Relaxed structures from a DFT study of CH3CHCH2N(CH3)CH3 adsorbed on Ni/Si-terminated NiSi(111)

They can include metastable forms and reference structures, such as a clean host or a free molecule. Learned potentials proposed many of the starting structures, and made any amorphous part.

A slab (C5H12NNi42Si48), relaxed in rev-vdW-DF2 with the first 51 atoms held:
108
Lattice="12.2077 0 0 -3.6401 9.4845 0 0 0 25" pbc="T T F"
Si 10.925 0.632 6
Si 5.643 3.794 6
Si 0.36 6.955 6
Ni 10.224 2.833 6.214
Ni 4.942 5.995 6.214
Ni -0.341 9.156 6.214
Si 5.426 0.475 6.349
Si 0.144 3.637 6.349
Si 7.069 6.798 6.349
Si 1.746 1.488 6.425
Si 8.671 4.65 6.425
Si 3.389 7.811 6.425
Ni 3.874 2.291 6.56
Ni -1.409 5.453 6.56
Ni 5.516 8.614 6.56
Si 8.455 1.331 6.774
Si 3.172 4.492 6.774
Si -2.11 7.654 6.774
Ni 6.365 2.25 7.511
Ni 1.083 5.412 7.511
Ni 8.008 8.573 7.511
Ni -0.119 1.743 7.78
Ni 6.806 4.905 7.78
Ni 1.523 8.066 7.78
Si 9.998 2.662 8.517
Si 4.716 5.824 8.517
Si -0.567 8.985 8.517
Ni 2.372 1.702 8.731
Ni 9.297 4.863 8.731
Ni 4.015 8.025 8.731
Si 6.102 0.357 8.942
Si 4.499 2.505 8.866
Si 0.82 3.518 8.942
Si -0.783 5.667 8.866
Si 7.745 6.68 8.942
Si 6.142 8.828 8.866
Ni 8.229 1.16 9.077
Ni 2.947 4.321 9.077
Ni -2.336 7.483 9.077
Si 0.603 0.2 9.291
Si 7.528 3.361 9.291
Si 2.246 6.522 9.291
Ni 10.721 1.119 10.028
Ni 5.438 4.28 10.028
Ni 0.156 7.441 10.028
Ni 4.236 0.612 10.296
Ni -1.046 3.773 10.296
Ni 5.879 6.934 10.296
Si 2.147 1.531 11.033
Si 9.072 4.692 11.033
Si 3.789 7.854 11.033
Ni 6.728 0.555 11.222
Ni 1.435 3.743 11.241
Ni 8.355 6.869 11.23
Si 8.861 1.347 11.422
Si 3.583 4.508 11.416
Si -1.717 7.657 11.416
Si 5.17 2.358 11.508
Ni 7.3 3.144 11.519
Si -0.123 5.55 11.474
Si 6.798 8.691 11.486
Ni 0.384 0.008 11.588
Ni 2.016 6.335 11.588
Si -0.285 2.224 11.71
Si 6.582 5.374 11.805
Si 1.337 8.555 11.794
Ni -0.775 9.446 12.528
Ni 4.464 6.314 12.552
Ni 9.715 3.096 12.681
Ni 3.293 2.606 12.862
Ni -2.009 5.758 12.871
Ni 4.935 9.005 12.91
Si 6.558 0.334 13.641
Si 1.281 3.433 13.636
Si 8.165 6.598 13.617
Ni 0.421 5.649 13.719
Ni 7.393 8.839 13.697
Ni -0.381 1.777 13.845
Ni 5.713 2.556 13.752
Si 7.765 3.475 13.763
Si 4.161 4.412 14.042
Ni 6.313 5.137 14.027
Si 2.555 6.361 13.952
Si -1.038 7.542 14.018
Ni 1.156 8.18 13.982
Si -2.665 9.425 13.967
Si 9.601 1.212 14.153
Si -1.074 3.993 14.203
Si 5.809 7.319 14.233
Si 4.195 0.896 14.261
C 9.266 1.651 16.036
H 8.341 2.245 16.118
H 8.686 4.454 16.093
N 10.729 3.838 16.187
H 9.87 5.773 16.292
H 11.378 1.852 16.456
H 4.579 9.276 16.487
C 10.447 2.417 16.642
H 0.594 3.628 16.618
C 9.619 4.746 16.591
H -0.006 5.313 16.612
H 6.325 9.209 16.81
C 9.075 0.373 16.863
C -0.242 4.281 16.902
H 10.309 2.491 17.74
H 9.491 4.694 17.685
H 8.884 0.609 17.924
H -0.417 4.218 17.988

A slab (C5H12NNi42Si48), relaxed in rev-vdW-DF2 with the first 51 atoms held:
108
Lattice="12.2077 0 0 -3.6401 9.4845 0 0 0 25" pbc="T T F"
Si 10.925 0.632 6
Si 5.643 3.794 6
Si 0.36 6.955 6
Ni 10.224 2.833 6.214
Ni 4.942 5.995 6.214
Ni -0.341 9.156 6.214
Si 5.426 0.475 6.349
Si 0.144 3.637 6.349
Si 7.069 6.798 6.349
Si 1.746 1.488 6.425
Si 8.671 4.65 6.425
Si 3.389 7.811 6.425
Ni 3.874 2.291 6.56
Ni -1.409 5.453 6.56
Ni 5.516 8.614 6.56
Si 8.455 1.331 6.774
Si 3.172 4.492 6.774
Si -2.11 7.654 6.774
Ni 6.365 2.25 7.511
Ni 1.083 5.412 7.511
Ni 8.008 8.573 7.511
Ni -0.119 1.743 7.78
Ni 6.806 4.905 7.78
Ni 1.523 8.066 7.78
Si 9.998 2.662 8.517
Si 4.716 5.824 8.517
Si -0.567 8.985 8.517
Ni 2.372 1.702 8.731
Ni 9.297 4.863 8.731
Ni 4.015 8.025 8.731
Si 6.102 0.357 8.942
Si 4.499 2.505 8.866
Si 0.82 3.518 8.942
Si -0.783 5.667 8.866
Si 7.745 6.68 8.942
Si 6.142 8.828 8.866
Ni 8.229 1.16 9.077
Ni 2.947 4.321 9.077
Ni -2.336 7.483 9.077
Si 0.603 0.2 9.291
Si 7.528 3.361 9.291
Si 2.246 6.522 9.291
Ni 10.721 1.119 10.028
Ni 5.438 4.28 10.028
Ni 0.156 7.441 10.028
Ni 4.236 0.612 10.296
Ni -1.046 3.773 10.296
Ni 5.879 6.934 10.296
Si 2.147 1.531 11.033
Si 9.072 4.692 11.033
Si 3.789 7.854 11.033
Ni 6.722 0.554 11.225
Ni 1.445 3.725 11.221
Ni 8.341 6.877 11.257
Si 8.863 1.357 11.397
Si 3.58 4.537 11.408
Si -1.715 7.666 11.417
Si 5.161 2.369 11.465
Ni 7.301 3.146 11.533
Si -0.122 5.529 11.506
Si 6.806 8.703 11.454
Ni 0.377 0.012 11.581
Ni 2.02 6.336 11.577
Si -0.311 2.234 11.794
Si 1.313 8.548 11.803
Si 6.586 5.363 11.875
Ni 9.777 3.152 12.527
Ni -0.804 9.466 12.545
Ni 4.473 6.326 12.63
Ni 3.28 2.614 12.841
Ni 4.911 8.977 12.817
Ni -2.025 5.789 12.874
Si 6.536 0.289 13.62
Si 1.27 3.485 13.624
Si 8.145 6.679 13.622
Ni 5.723 2.524 13.683
Ni 0.422 5.712 13.731
Ni 7.356 8.889 13.671
Si 7.848 3.22 13.838
Si 0.928 0.065 13.945
Si 4.22 4.391 13.941
Si 2.54 6.429 13.942
Si 9.507 1.264 13.992
Ni -0.494 1.89 13.989
Si -1.096 7.582 14.038
Ni 1.107 8.221 14.001
Ni 6.437 5.102 14.162
Si 4.176 0.936 14.257
Si -1.094 4.087 14.256
Si 5.728 7.397 14.287
C 5.345 7.361 16.176
H 8.736 5.258 16.293
H 4.402 6.791 16.278
H 4.339 9.29 16.348
N 6.616 5.191 16.373
H 8.042 3.631 16.547
H 5.679 3.315 16.645
H 7.435 7.111 16.633
H 4.583 4.71 16.778
C 7.942 4.695 16.803
C 6.48 6.597 16.844
C 5.154 8.73 16.831
H 6.07 9.34 16.762
C 5.588 4.344 17.02
H 8.055 4.809 17.899
H 6.355 6.586 17.948
H 4.898 8.62 17.898
H 5.725 4.352 18.118

A slab (C5H12NNi42Si48), relaxed in rev-vdW-DF2 with the first 51 atoms held:
108
Lattice="12.2077 0 0 -3.6401 9.4845 0 0 0 25" pbc="T T F"
Si 10.925 0.632 6
Si 5.643 3.794 6
Si 0.36 6.955 6
Ni 10.224 2.833 6.214
Ni 4.942 5.995 6.214
Ni -0.341 9.156 6.214
Si 5.426 0.475 6.349
Si 0.144 3.637 6.349
Si 7.069 6.798 6.349
Si 1.746 1.488 6.425
Si 8.671 4.65 6.425
Si 3.389 7.811 6.425
Ni 3.874 2.291 6.56
Ni -1.409 5.453 6.56
Ni 5.516 8.614 6.56
Si 8.455 1.331 6.774
Si 3.172 4.492 6.774
Si -2.11 7.654 6.774
Ni 6.365 2.25 7.511
Ni 1.083 5.412 7.511
Ni 8.008 8.573 7.511
Ni -0.119 1.743 7.78
Ni 6.806 4.905 7.78
Ni 1.523 8.066 7.78
Si 9.998 2.662 8.517
Si 4.716 5.824 8.517
Si -0.567 8.985 8.517
Ni 2.372 1.702 8.731
Ni 9.297 4.863 8.731
Ni 4.015 8.025 8.731
Si 6.102 0.357 8.942
Si 4.499 2.505 8.866
Si 0.82 3.518 8.942
Si -0.783 5.667 8.866
Si 7.745 6.68 8.942
Si 6.142 8.828 8.866
Ni 8.229 1.16 9.077
Ni 2.947 4.321 9.077
Ni -2.336 7.483 9.077
Si 0.603 0.2 9.291
Si 7.528 3.361 9.291
Si 2.246 6.522 9.291
Ni 10.721 1.119 10.028
Ni 5.438 4.28 10.028
Ni 0.156 7.441 10.028
Ni 4.236 0.612 10.296
Ni -1.046 3.773 10.296
Ni 5.879 6.934 10.296
Si 2.147 1.531 11.033
Si 9.072 4.692 11.033
Si 3.789 7.854 11.033
Ni 6.725 0.553 11.206
Ni 1.442 3.724 11.225
Ni 8.342 6.891 11.27
Si 8.851 1.367 11.396
Si 3.584 4.532 11.433
Si -1.712 7.67 11.418
Si 6.796 8.713 11.437
Si 5.162 2.368 11.493
Si -0.118 5.53 11.502
Ni 0.382 0.017 11.572
Ni 7.299 3.17 11.572
Ni 2.026 6.339 11.583
Si -0.327 2.236 11.799
Si 6.591 5.382 11.777
Si 1.31 8.547 11.796
Ni -0.795 9.471 12.547
Ni 9.727 3.127 12.6
Ni 4.47 6.333 12.633
Ni 4.921 8.982 12.837
Ni 3.269 2.619 12.856
Ni -2.023 5.79 12.867
Si 6.532 0.323 13.564
Si 1.248 3.456 13.62
Ni 7.4 8.861 13.614
Ni 5.699 2.546 13.723
Ni 0.426 5.712 13.725
Si 8.136 6.61 13.659
Si 0.938 0.094 13.931
Si 7.824 3.252 13.908
Ni -0.541 1.871 13.985
Si 4.186 4.405 14.014
Ni 6.385 5.05 13.954
Si 2.55 6.423 13.956
Si -1.086 7.585 14.028
Ni 1.122 8.223 13.997
Si 9.477 1.105 14.185
Si -1.084 4.09 14.231
Si 4.177 0.933 14.276
Si 5.796 7.361 14.286
H 7.117 0.034 16.129
C 5.473 7.634 16.175
N 9.118 0.754 16.268
H 4.378 7.647 16.314
H 7.275 1.783 16.426
H 7.158 8.984 16.404
C 7.691 0.797 16.668
H 10.898 1.813 16.733
H 9.418 2.811 16.684
H 5.633 5.515 16.703
C 6.095 8.935 16.697
H 7.144 6.422 16.913
C 9.831 1.84 16.991
C 6.048 6.484 17.019
H 7.61 0.613 17.753
H 6.053 8.933 17.805
H 9.701 1.706 18.078
H 5.815 6.626 18.089

A slab (C5H12NNi42Si48), relaxed in rev-vdW-DF2 with the first 51 atoms held:
108
Lattice="12.2077 0 0 -3.6401 9.4845 0 0 0 25" pbc="T T F"
Si 10.925 0.632 6
Si 5.643 3.794 6
Si 0.36 6.955 6
Ni 10.224 2.833 6.214
Ni 4.942 5.995 6.214
Ni -0.341 9.156 6.214
Si 5.426 0.475 6.349
Si 0.144 3.637 6.349
Si 7.069 6.798 6.349
Si 1.746 1.488 6.425
Si 8.671 4.65 6.425
Si 3.389 7.811 6.425
Ni 3.874 2.291 6.56
Ni -1.409 5.453 6.56
Ni 5.516 8.614 6.56
Si 8.455 1.331 6.774
Si 3.172 4.492 6.774
Si -2.11 7.654 6.774
Ni 6.365 2.25 7.511
Ni 1.083 5.412 7.511
Ni 8.008 8.573 7.511
Ni -0.119 1.743 7.78
Ni 6.806 4.905 7.78
Ni 1.523 8.066 7.78
Si 9.998 2.662 8.517
Si 4.716 5.824 8.517
Si -0.567 8.985 8.517
Ni 2.372 1.702 8.731
Ni 9.297 4.863 8.731
Ni 4.015 8.025 8.731
Si 6.102 0.357 8.942
Si 4.499 2.505 8.866
Si 0.82 3.518 8.942
Si -0.783 5.667 8.866
Si 7.745 6.68 8.942
Si 6.142 8.828 8.866
Ni 8.229 1.16 9.077
Ni 2.947 4.321 9.077
Ni -2.336 7.483 9.077
Si 0.603 0.2 9.291
Si 7.528 3.361 9.291
Si 2.246 6.522 9.291
Ni 10.721 1.119 10.028
Ni 5.438 4.28 10.028
Ni 0.156 7.441 10.028
Ni 4.236 0.612 10.296
Ni -1.046 3.773 10.296
Ni 5.879 6.934 10.296
Si 2.147 1.531 11.033
Si 9.072 4.692 11.033
Si 3.789 7.854 11.033
Ni 6.729 0.556 11.22
Ni 1.436 3.743 11.242
Ni 8.355 6.871 11.237
Si 8.858 1.348 11.417
Si 3.584 4.511 11.419
Si -1.717 7.658 11.411
Si 5.169 2.36 11.505
Ni 7.298 3.151 11.526
Si -0.12 5.548 11.475
Si 6.795 8.692 11.48
Ni 0.385 0.008 11.584
Ni 2.018 6.335 11.592
Si -0.286 2.224 11.706
Si 6.583 5.377 11.807
Si 1.335 8.554 11.791
Ni -0.776 9.448 12.524
Ni 4.468 6.316 12.56
Ni 9.718 3.095 12.671
Ni 3.29 2.604 12.86
Ni -2.004 5.756 12.869
Ni 4.939 9.005 12.914
Si 6.552 0.325 13.625
Si 1.284 3.443 13.635
Si 8.17 6.584 13.627
Ni 5.7 2.546 13.748
Ni 0.425 5.645 13.727
Ni 7.399 8.828 13.681
Ni -0.387 1.783 13.84
Si 7.768 3.405 13.789
Si 4.171 4.408 14.039
Ni 6.335 5.115 14.023
Si 2.559 6.354 13.96
Si -1.034 7.548 13.99
Ni 1.16 8.177 13.98
Si -2.666 9.429 13.968
Si 9.595 1.217 14.159
Si -1.08 3.997 14.202
Si 5.818 7.311 14.247
Si 4.187 0.891 14.269
C 9.448 1.535 16.092
H 8.617 3.539 16.136
N 10.702 3.847 16.187
H 9.555 5.635 16.211
H 7.285 1.393 16.404
H 10.338 1.008 16.482
H -0.068 2.306 16.493
C 9.494 2.998 16.533
H -0.902 5.856 16.512
H 4.494 9.316 16.464
C 8.211 0.895 16.736
H 0.553 3.969 16.68
C -1.772 5.218 16.716
C -0.3 3.307 16.88
H 9.421 3.04 17.638
H 8.258 0.959 17.837
H -1.951 5.159 17.802
H -0.5 3.265 17.963

A slab (C5H12NNi42Si48), relaxed in rev-vdW-DF2 with the first 51 atoms held:
108
Lattice="12.2077 0 0 -3.6401 9.4845 0 0 0 25" pbc="T T F"
Si 10.925 0.632 6
Si 5.643 3.794 6
Si 0.36 6.955 6
Ni 10.224 2.833 6.214
Ni 4.942 5.995 6.214
Ni -0.341 9.156 6.214
Si 5.426 0.475 6.349
Si 0.144 3.637 6.349
Si 7.069 6.798 6.349
Si 1.746 1.488 6.425
Si 8.671 4.65 6.425
Si 3.389 7.811 6.425
Ni 3.874 2.291 6.56
Ni -1.409 5.453 6.56
Ni 5.516 8.614 6.56
Si 8.455 1.331 6.774
Si 3.172 4.492 6.774
Si -2.11 7.654 6.774
Ni 6.365 2.25 7.511
Ni 1.083 5.412 7.511
Ni 8.008 8.573 7.511
Ni -0.119 1.743 7.78
Ni 6.806 4.905 7.78
Ni 1.523 8.066 7.78
Si 9.998 2.662 8.517
Si 4.716 5.824 8.517
Si -0.567 8.985 8.517
Ni 2.372 1.702 8.731
Ni 9.297 4.863 8.731
Ni 4.015 8.025 8.731
Si 6.102 0.357 8.942
Si 4.499 2.505 8.866
Si 0.82 3.518 8.942
Si -0.783 5.667 8.866
Si 7.745 6.68 8.942
Si 6.142 8.828 8.866
Ni 8.229 1.16 9.077
Ni 2.947 4.321 9.077
Ni -2.336 7.483 9.077
Si 0.603 0.2 9.291
Si 7.528 3.361 9.291
Si 2.246 6.522 9.291
Ni 10.721 1.119 10.028
Ni 5.438 4.28 10.028
Ni 0.156 7.441 10.028
Ni 4.236 0.612 10.296
Ni -1.046 3.773 10.296
Ni 5.879 6.934 10.296
Si 2.147 1.531 11.033
Si 9.072 4.692 11.033
Si 3.789 7.854 11.033
Ni 6.735 0.558 11.217
Ni 1.45 3.732 11.232
Ni 8.344 6.886 11.263
Si 8.865 1.359 11.414
Si 3.588 4.542 11.424
Si -1.714 7.651 11.412
Si 5.178 2.37 11.472
Si -0.099 5.528 11.512
Si 6.81 8.705 11.456
Ni 0.384 0.009 11.579
Ni 7.31 3.175 11.578
Ni 2.038 6.341 11.578
Si -0.31 2.232 11.79
Si 6.583 5.384 11.769
Si 1.327 8.549 11.765
Ni -0.802 9.444 12.527
Ni 9.78 3.144 12.554
Ni 4.425 6.327 12.703
Ni 3.289 2.581 12.823
Ni 4.932 8.949 12.834
Ni -1.997 5.771 12.871
Si 6.542 0.263 13.601
Si 1.298 3.482 13.62
Ni 5.736 2.496 13.7
Si 8.149 6.588 13.653
Ni 7.376 8.842 13.665
Ni 0.476 5.708 13.757
Si 0.94 0.039 13.934
Si 7.869 3.18 13.94
Si 4.221 4.337 13.946
Ni 6.431 4.986 13.931
Ni 1.106 8.193 13.931
Si 9.529 1.224 14.011
Ni -0.473 1.872 13.984
Si -1.084 7.561 14.031
Si 4.185 0.905 14.235
Si 2.6 6.443 14.162
Si -1.063 4.08 14.258
Si 5.803 7.286 14.295
C 5.422 7.408 16.187
N 2.989 6.57 16.305
H 5.034 8.433 16.329
H 4.714 5.372 16.4
H 2.985 8.699 16.418
H 2.578 4.498 16.514
H 1.147 5.564 16.604
H 1.395 7.929 16.598
C 4.417 6.389 16.713
H 7.468 8.012 16.669
C 2.2 5.457 16.895
H 7.163 6.276 16.888
C 2.46 7.842 16.854
C 6.719 7.279 17.002
H 4.426 6.402 17.823
H 2.292 5.484 17.994
H 2.584 7.845 17.951
H 6.525 7.449 18.075
